TaTi2O6 (P-31c)

This crystal was derived from TaTi2O6 (P-31m; itself a constructed crystal) by rearranging the Ti and Ta atoms into a pattern of space group P-31c.

VASP relaxed the cell in r2SCAN, with PBE PAW potentials (O, Ti_sv, Ta_pv), a 520 eV cutoff, Gaussian smearing of 0.1 eV. A copy was also relaxed with PBEsol (VASP).

Computing times, on virtual CPUs of a shared Intel Xeon server
Method | k-points | One run
r2SCAN (VASP) | 8×8×4 | not given
r2SCAN (GPAW) | 8×8×4 | 14 min on 8 CPUs
PBEsol (VASP) | 8×8×4 | not given
HSE06 (VASP) | 4×4×2 | not given
One run is the wall time to compute the 18-atom cell from scratch, at fixed geometry with those k-points, plus any analysis of its bands, orbitals and charges, which differs between methods.

r2SCAN tends to overstate a metal's moments. r2SCAN often misses the gap of magnetic compounds like this one. The spins were started parallel, and another order may lie lower.

The crystal is trigonal (P-31c). Its primitive cell in fractional coordinates:
a, b, c = 5.06, 5.06, 8.777 Å; α, β, γ = 90°, 90°, 120°
O 0.3332 0.9994 0.121
O 0.3339 0.0006 0.621
O 0.6668 0.0006 0.379
O 0.6661 0.9994 0.879
O 0.0006 0.3339 0.121
O 0.9994 0.3332 0.621
O 0.9994 0.6661 0.379
O 0.0006 0.6668 0.879
O 0.6661 0.6668 0.121
O 0.6668 0.6661 0.621
O 0.3339 0.3332 0.379
O 0.3332 0.3339 0.879
Ti 0.3333 0.6667 0
Ti 0.6667 0.3333 0.5
Ti 0 0 0.25
Ti 0 0 0.75
Ta 0.3333 0.6667 0.5
Ta 0.6667 0.3333 0

At 0 K, the machine-learned potential MACE-MPA-0 finds no imaginary vibration in a supercell of 72 atoms. In r2SCAN another ordering, of space group P-31m, lies 53 meV/atom lower.

Property | r2SCAN | PBEsol
Formation energy (eV/atom) | −3.161 | −2.965
Spin moment per atom (μB) | 0.11 | 0.08
Volume per atom (Å³) | 10.81 | 10.65

It has no band gap in r2SCAN, and the states at the Fermi level are mainly Ti d. PBEsol+DMFT in the program w2dynamics has no result, as it moved more charge than its fixed density allows.